Relaxed structures: F-43m CdS(110) on Pmc21 AlInN2(100) [wurtzite (11-20)]

4 cells of CdS(110) on 3 of AlInN2(100), with [001] along [010]; the film is strained by −1.7% and −2.9% in the plane and +2.4% along its normal. The learned potential PET-MAD placed the film on the substrate, for up to three pairs of terminations. DFT then relaxed up to 6 Å on each side of the interface, with the rest of the substrate held and the rest of the film rigid, and the same atoms of each slab alone.

The interface (36 Al, 44 Cd, 36 In, 72 N and 44 S atoms), relaxed in r2SCAN+rVV10:
232
Lattice="0 5.7621 0 -16.1045 0 0 0 0 56" pbc="T T F"
In -13.349 0.914 7.504
In -7.981 0.914 7.504
In -2.613 0.914 7.504
N -11.294 1.071 7.462
N -5.925 1.071 7.462
N -0.557 1.071 7.462
N -13.979 4.695 7.465
N -8.611 4.695 7.465
N -3.243 4.695 7.465
In -16.035 4.851 7.502
In -10.666 4.851 7.502
In -5.298 4.851 7.502
Al -10.748 1.951 9.024
Al -5.379 1.951 9.024
Al -0.011 1.951 9.024
N -14.235 2.113 9.008
N -8.867 2.113 9.008
N -3.499 2.113 9.008
N -11.55 3.653 9.007
N -6.182 3.653 9.007
N -0.814 3.653 9.007
Al -13.431 3.813 9.024
Al -8.063 3.813 9.024
Al -2.695 3.813 9.024
In -13.43 1.01 10.687
In -8.062 1.01 10.687
In -2.693 1.01 10.687
N -11.246 1.095 10.69
N -5.878 1.095 10.69
N -0.51 1.095 10.69
N -13.929 4.669 10.692
N -8.561 4.669 10.692
N -3.193 4.669 10.692
In -10.745 4.753 10.688
In -5.377 4.753 10.688
In -0.009 4.753 10.688
Al -16.093 1.957 12.323
Al -10.725 1.957 12.323
Al -5.357 1.957 12.323
N -14.217 2.109 12.323
N -8.849 2.109 12.323
N -3.481 2.109 12.323
N -11.533 3.653 12.323
N -6.164 3.653 12.323
N -0.796 3.653 12.323
Al -13.409 3.805 12.323
Al -8.041 3.805 12.323
Al -2.673 3.805 12.323
In -13.416 1.014 13.967
In -8.048 1.014 13.967
In -2.68 1.014 13.967
N -11.235 1.093 13.967
N -5.867 1.093 13.967
N -0.499 1.093 13.967
In -16.101 4.748 13.967
N -13.919 4.669 13.967
In -10.732 4.748 13.967
N -8.551 4.669 13.967
In -5.364 4.748 13.967
N -3.183 4.669 13.967
Al -16.093 1.957 15.611
Al -10.725 1.957 15.611
Al -5.357 1.957 15.611
N -14.217 2.109 15.611
N -8.849 2.109 15.611
N -3.481 2.109 15.611
N -11.533 3.653 15.611
N -6.164 3.653 15.611
N -0.796 3.653 15.611
Al -13.409 3.805 15.611
Al -8.041 3.805 15.611
Al -2.673 3.805 15.611
In -13.416 1.014 17.255
In -8.048 1.014 17.255
In -2.68 1.014 17.255
N -11.235 1.093 17.255
N -5.867 1.093 17.255
N -0.499 1.093 17.255
In -16.101 4.748 17.255
N -13.919 4.669 17.255
In -10.732 4.748 17.255
N -8.551 4.669 17.255
In -5.364 4.748 17.255
N -3.183 4.669 17.255
Al -16.093 1.957 18.899
Al -10.725 1.957 18.899
Al -5.357 1.957 18.899
N -14.217 2.109 18.899
N -8.849 2.109 18.899
N -3.481 2.109 18.899
N -11.533 3.653 18.899
N -6.164 3.653 18.899
N -0.796 3.653 18.899
Al -13.409 3.805 18.899
Al -8.041 3.805 18.899
Al -2.673 3.805 18.899
In -13.416 1.014 20.543
In -8.048 1.014 20.543
In -2.68 1.014 20.543
N -11.235 1.093 20.543
N -5.867 1.093 20.543
N -0.499 1.093 20.543
In -16.101 4.748 20.543
N -13.919 4.669 20.543
In -10.732 4.748 20.543
N -8.551 4.669 20.543
In -5.364 4.748 20.543
N -3.183 4.669 20.543
Al -5.351 1.961 22.14
Al -13.409 3.8 22.147
Al -16.101 1.949 22.175
Al -10.703 1.962 22.173
N -14.217 2.104 22.187
N -8.829 2.116 22.195
N -3.462 2.082 22.233
N -11.529 3.664 22.222
N -6.148 3.659 22.188
N -0.777 3.66 22.218
Al -8.033 3.819 22.166
Al -2.663 3.792 22.17
N -5.907 1.061 23.742
N -8.535 4.773 23.745
In -13.411 0.993 23.826
N -0.525 1.04 23.787
N -11.254 1.06 23.778
N -13.967 4.7 23.775
N -3.206 4.673 23.767
In -10.687 4.733 23.904
In -5.376 4.775 23.853
In -2.691 0.995 23.952
In -8.098 1.101 23.982
In -0.055 4.71 23.961
Al -5.296 2.085 25.117
Al -13.315 3.672 25.148
Al -10.726 1.977 25.35
Al -0.006 1.965 25.333
Al -8.004 3.84 25.297
N -14.283 2.195 25.383
N -6.201 3.58 25.403
Al -2.767 3.773 25.36
N -8.973 2.335 25.451
N -0.933 3.534 25.525
N -11.57 3.627 25.547
N -3.56 2.109 25.58
S -8.052 5.448 27.1
S -11.414 0.686 27.219
S -3.505 4.965 27.214
S -0.084 0.6 27.275
Cd -13.78 1.128 27.251
Cd -10.357 4.128 27.389
Cd -5.909 4.208 27.559
Cd -0.952 4.089 27.699
Cd -3.474 1.649 27.874
Cd -7.785 1.186 29.18
S -5.586 2.426 29.249
S -13.807 2.989 29.203
S -9.636 2.907 29.432
S -1.82 2.719 29.524
Cd -11.715 1.593 29.678
Cd -15.794 1.499 29.773
S -3.815 0.054 31.29
Cd -5.553 4.022 31.344
S -11.745 5.608 31.426
S -7.596 5.643 31.369
Cd -13.768 4.126 31.478
S -15.84 5.511 31.486
Cd -9.604 4.24 31.564
Cd -1.986 4.25 31.563
Cd -15.791 1.203 33.538
Cd -11.765 1.203 33.538
Cd -7.739 1.203 33.538
Cd -3.712 1.203 33.538
S -13.778 2.716 33.538
S -9.752 2.716 33.538
S -5.726 2.716 33.538
S -1.699 2.716 33.538
Cd -13.778 4.084 35.661
Cd -9.752 4.084 35.661
Cd -5.726 4.084 35.661
Cd -1.7 4.084 35.661
S -15.791 5.597 35.661
S -11.765 5.597 35.661
S -7.739 5.597 35.661
S -3.712 5.597 35.661
Cd -15.791 1.203 37.784
Cd -11.765 1.203 37.784
Cd -7.739 1.203 37.784
Cd -3.712 1.203 37.784
S -13.778 2.716 37.784
S -9.752 2.716 37.784
S -5.726 2.716 37.784
S -1.699 2.716 37.784
Cd -13.778 4.084 39.907
Cd -9.752 4.084 39.907
Cd -5.726 4.084 39.907
Cd -1.7 4.084 39.907
S -15.791 5.597 39.907
S -11.765 5.597 39.907
S -7.739 5.597 39.907
S -3.712 5.597 39.907
Cd -15.791 1.203 42.03
Cd -11.765 1.203 42.03
Cd -7.739 1.203 42.03
Cd -3.712 1.203 42.03
S -13.778 2.716 42.03
S -9.752 2.716 42.03
S -5.726 2.716 42.03
S -1.699 2.716 42.03
Cd -13.774 4.136 44.092
Cd -9.748 4.136 44.092
Cd -5.722 4.136 44.092
Cd -1.696 4.136 44.092
S -15.787 5.647 44.189
S -11.761 5.647 44.189
S -7.735 5.647 44.189
S -3.709 5.647 44.189
S -13.774 2.726 46.191
S -9.748 2.726 46.191
S -5.722 2.726 46.191
S -1.696 2.726 46.191
Cd -15.788 1.22 46.388
Cd -11.762 1.22 46.388
Cd -7.736 1.22 46.388
Cd -3.709 1.22 46.388
Cd -13.772 4.525 47.876
Cd -9.746 4.525 47.876
Cd -5.72 4.525 47.876
Cd -1.694 4.525 47.876
S -15.785 5.736 48.556
S -11.759 5.736 48.556
S -7.732 5.736 48.556
S -3.706 5.736 48.556

The strained slab of F-43m CdS(110) alone (44 Cd and 44 S atoms), relaxed in r2SCAN+rVV10:
88
Lattice="0 5.7621 0 -16.1045 0 0 0 0 34.56" pbc="T T F"
S -15.792 5.729 6.509
S -11.766 5.731 6.508
S -7.74 5.73 6.509
S -3.714 5.73 6.509
Cd -13.78 4.518 7.189
Cd -9.754 4.519 7.189
Cd -5.728 4.519 7.189
Cd -1.702 4.518 7.189
Cd -15.795 1.214 8.677
Cd -11.77 1.214 8.676
Cd -7.743 1.214 8.677
Cd -3.717 1.214 8.677
S -13.782 2.721 8.874
S -9.755 2.719 8.874
S -5.729 2.72 8.874
S -1.703 2.72 8.874
S -15.795 5.643 10.877
S -11.768 5.643 10.877
S -7.742 5.642 10.877
S -3.716 5.643 10.877
Cd -13.782 4.131 10.972
Cd -9.756 4.131 10.972
Cd -5.729 4.131 10.972
Cd -1.704 4.131 10.972
Cd -15.798 1.199 13.035
Cd -11.772 1.199 13.035
Cd -7.746 1.199 13.035
Cd -3.72 1.199 13.035
S -13.785 2.712 13.034
S -9.759 2.712 13.034
S -5.733 2.712 13.034
S -1.707 2.712 13.034
Cd -13.785 4.08 15.158
Cd -9.759 4.08 15.158
Cd -5.733 4.08 15.158
Cd -1.707 4.08 15.158
S -15.798 5.593 15.158
S -11.772 5.593 15.158
S -7.746 5.593 15.158
S -3.72 5.593 15.158
Cd -15.798 1.199 17.281
Cd -11.772 1.199 17.281
Cd -7.746 1.199 17.281
Cd -3.72 1.199 17.281
S -13.785 2.712 17.281
S -9.759 2.712 17.281
S -5.733 2.712 17.281
S -1.707 2.712 17.281
Cd -13.785 4.08 19.404
Cd -9.759 4.08 19.404
Cd -5.733 4.08 19.404
Cd -1.707 4.08 19.404
S -15.798 5.593 19.404
S -11.772 5.593 19.404
S -7.746 5.593 19.404
S -3.72 5.593 19.404
Cd -15.798 1.199 21.527
Cd -11.772 1.199 21.527
Cd -7.746 1.199 21.527
Cd -3.72 1.199 21.527
S -13.785 2.712 21.527
S -9.759 2.712 21.527
S -5.733 2.712 21.527
S -1.707 2.712 21.527
Cd -13.782 4.131 23.589
Cd -9.756 4.131 23.589
Cd -5.729 4.131 23.589
Cd -1.703 4.131 23.589
S -15.795 5.643 23.686
S -11.768 5.643 23.686
S -7.742 5.643 23.686
S -3.716 5.643 23.686
S -13.781 2.721 25.688
S -9.755 2.721 25.688
S -5.729 2.721 25.688
S -1.703 2.721 25.688
Cd -15.795 1.216 25.884
Cd -11.769 1.216 25.884
Cd -7.743 1.216 25.884
Cd -3.717 1.216 25.884
Cd -13.78 4.52 27.373
Cd -9.754 4.52 27.373
Cd -5.728 4.52 27.373
Cd -1.702 4.52 27.373
S -15.792 5.731 28.052
S -11.766 5.731 28.052
S -7.74 5.731 28.052
S -3.714 5.731 28.052

The interface (36 Al, 44 Cd, 36 In, 72 N and 44 S atoms), relaxed in r2SCAN+rVV10:
232
Lattice="0 5.7621 0 -16.1045 0 0 0 0 56" pbc="T T F"
N -14.281 2.096 7.29
N -8.913 2.096 7.29
N -3.545 2.096 7.29
N -11.597 3.668 7.288
N -6.228 3.668 7.288
N -0.86 3.668 7.288
Al -16.03 2.176 7.603
Al -10.662 2.176 7.603
Al -5.294 2.176 7.603
Al -13.345 3.588 7.604
Al -7.977 3.588 7.604
Al -2.609 3.588 7.604
In -13.446 0.976 8.874
In -8.078 0.976 8.874
In -2.71 0.976 8.874
In -10.763 4.79 8.875
In -5.394 4.79 8.875
In -0.026 4.79 8.875
N -11.272 1.093 8.996
N -5.904 1.093 8.996
N -0.536 1.093 8.996
N -13.955 4.671 8.997
N -8.587 4.671 8.997
N -3.219 4.671 8.997
Al -16.089 1.969 10.633
Al -10.721 1.969 10.633
Al -5.353 1.969 10.633
N -14.203 2.084 10.585
N -8.835 2.084 10.585
N -3.467 2.084 10.585
N -11.517 3.679 10.584
N -6.149 3.679 10.584
N -0.781 3.679 10.584
Al -13.404 3.794 10.633
Al -8.036 3.794 10.633
Al -2.668 3.794 10.633
In -13.416 1.014 12.245
In -8.048 1.014 12.245
In -2.68 1.014 12.245
N -11.235 1.093 12.245
N -5.867 1.093 12.245
N -0.499 1.093 12.245
In -16.101 4.748 12.245
N -13.919 4.669 12.245
In -10.732 4.748 12.245
N -8.551 4.669 12.245
In -5.364 4.748 12.245
N -3.183 4.669 12.245
Al -16.093 1.957 13.889
Al -10.725 1.957 13.889
Al -5.357 1.957 13.889
N -14.217 2.109 13.889
N -8.849 2.109 13.889
N -3.481 2.109 13.889
N -11.533 3.653 13.889
N -6.164 3.653 13.889
N -0.796 3.653 13.889
Al -13.409 3.805 13.889
Al -8.041 3.805 13.889
Al -2.673 3.805 13.889
In -13.416 1.014 15.533
In -8.048 1.014 15.533
In -2.68 1.014 15.533
N -11.235 1.093 15.533
N -5.867 1.093 15.533
N -0.499 1.093 15.533
In -16.101 4.748 15.533
N -13.919 4.669 15.533
In -10.732 4.748 15.533
N -8.551 4.669 15.533
In -5.364 4.748 15.533
N -3.183 4.669 15.533
Al -16.093 1.957 17.177
Al -10.725 1.957 17.177
Al -5.357 1.957 17.177
N -14.217 2.109 17.177
N -8.849 2.109 17.177
N -3.481 2.109 17.177
N -11.533 3.653 17.177
N -6.164 3.653 17.177
N -0.796 3.653 17.177
Al -13.409 3.805 17.177
Al -8.041 3.805 17.177
Al -2.673 3.805 17.177
In -13.416 1.014 18.822
In -8.048 1.014 18.822
In -2.68 1.014 18.822
N -11.235 1.093 18.822
N -5.867 1.093 18.822
N -0.499 1.093 18.822
In -16.101 4.748 18.822
N -13.919 4.669 18.822
In -10.732 4.748 18.822
N -8.551 4.669 18.822
In -5.364 4.748 18.822
N -3.183 4.669 18.822
Al -16.093 1.957 20.465
Al -10.725 1.957 20.465
Al -5.357 1.957 20.465
N -14.217 2.109 20.465
N -8.849 2.109 20.465
N -3.481 2.109 20.465
N -11.533 3.653 20.465
N -6.164 3.653 20.465
N -0.796 3.653 20.465
Al -13.409 3.805 20.465
Al -8.041 3.805 20.465
Al -2.673 3.805 20.465
N -8.604 4.742 21.988
In -13.455 1.032 22.137
In -8.071 1.05 22.149
In -2.681 1.018 22.1
N -11.263 1.096 22.105
N -5.876 1.092 22.126
N -0.504 1.085 22.127
N -13.915 4.678 22.077
In -10.781 4.745 22.138
N -3.184 4.679 22.065
In -5.349 4.766 22.086
In -16.1 4.721 22.156
Al -8.051 3.94 23.589
Al -10.739 1.934 23.75
N -8.895 2.277 23.723
N -6.204 3.625 23.662
Al -2.756 3.829 23.719
Al -0.011 1.948 23.786
Al -5.393 1.967 23.776
N -3.513 2.111 23.791
N -14.245 2.179 23.8
N -0.878 3.634 23.826
Al -13.417 3.877 23.781
N -11.529 3.639 23.863
N -3.577 4.785 25.127
N -8.332 5.047 25.053
N -14.033 4.87 25.195
N -11.169 0.903 25.306
In -2.677 0.887 25.279
In -13.308 1.021 25.329
In -5.858 4.824 25.34
N -0.584 1 25.376
N -5.977 1.193 25.437
In -16.055 4.686 25.441
In -10.413 4.654 25.398
In -8.159 1.344 25.457
Cd -3.275 3.807 27.036
S -9.306 3.057 27.255
Cd -15.8 1.508 27.363
Cd -11.2 1.505 27.516
S -13.479 2.625 27.465
Cd -5.704 1.324 27.612
S -0.949 3.685 27.61
S -5.646 3.809 27.704
S -3.422 0.639 29.26
Cd -13.472 4.391 29.268
Cd -9.129 4.446 29.346
S -7.395 0.564 29.422
S -11.32 5.761 29.498
S -15.353 0.337 29.572
Cd -1.411 4.902 29.796
Cd -5.368 4.912 29.989
Cd -11.389 1.596 31.47
Cd -3.305 1.715 31.565
Cd -15.306 1.788 31.616
Cd -7.464 1.759 31.629
S -13.308 3.249 31.585
S -1.314 3.224 31.637
S -9.431 3.251 31.581
S -5.354 3.173 31.703
S -15.4 0.368 33.717
S -11.374 0.368 33.717
S -7.348 0.368 33.717
S -3.322 0.368 33.717
Cd -13.387 4.617 33.717
Cd -9.361 4.617 33.717
Cd -5.335 4.617 33.717
Cd -1.309 4.617 33.717
Cd -15.4 1.736 35.84
Cd -11.374 1.736 35.84
Cd -7.348 1.736 35.84
Cd -3.322 1.736 35.84
S -13.387 3.249 35.84
S -9.361 3.249 35.84
S -5.335 3.249 35.84
S -1.309 3.249 35.84
S -15.4 0.368 37.963
S -11.374 0.368 37.963
S -7.348 0.368 37.963
S -3.322 0.368 37.963
Cd -13.387 4.617 37.963
Cd -9.361 4.617 37.963
Cd -5.335 4.617 37.963
Cd -1.309 4.617 37.963
Cd -15.4 1.736 40.087
Cd -11.374 1.736 40.087
Cd -7.348 1.736 40.087
Cd -3.322 1.736 40.087
S -13.387 3.249 40.086
S -9.361 3.249 40.086
S -5.335 3.249 40.086
S -1.309 3.249 40.086
S -15.4 0.368 42.209
S -11.374 0.368 42.209
S -7.348 0.368 42.209
S -3.322 0.368 42.209
Cd -13.387 4.617 42.209
Cd -9.361 4.617 42.209
Cd -5.335 4.617 42.209
Cd -1.309 4.617 42.209
Cd -15.397 1.787 44.271
Cd -11.371 1.787 44.271
Cd -7.344 1.787 44.271
Cd -3.318 1.787 44.271
S -13.383 3.299 44.369
S -9.357 3.299 44.369
S -5.331 3.299 44.369
S -1.305 3.299 44.369
S -15.396 0.377 46.37
S -11.37 0.377 46.37
S -7.344 0.377 46.37
S -3.318 0.377 46.37
Cd -13.384 4.634 46.567
Cd -9.358 4.634 46.567
Cd -5.332 4.634 46.567
Cd -1.306 4.634 46.567
Cd -15.395 2.176 48.055
Cd -11.369 2.176 48.055
Cd -7.343 2.176 48.055
Cd -3.316 2.176 48.055
S -13.381 3.387 48.735
S -9.355 3.387 48.735
S -5.329 3.387 48.735
S -1.303 3.387 48.735
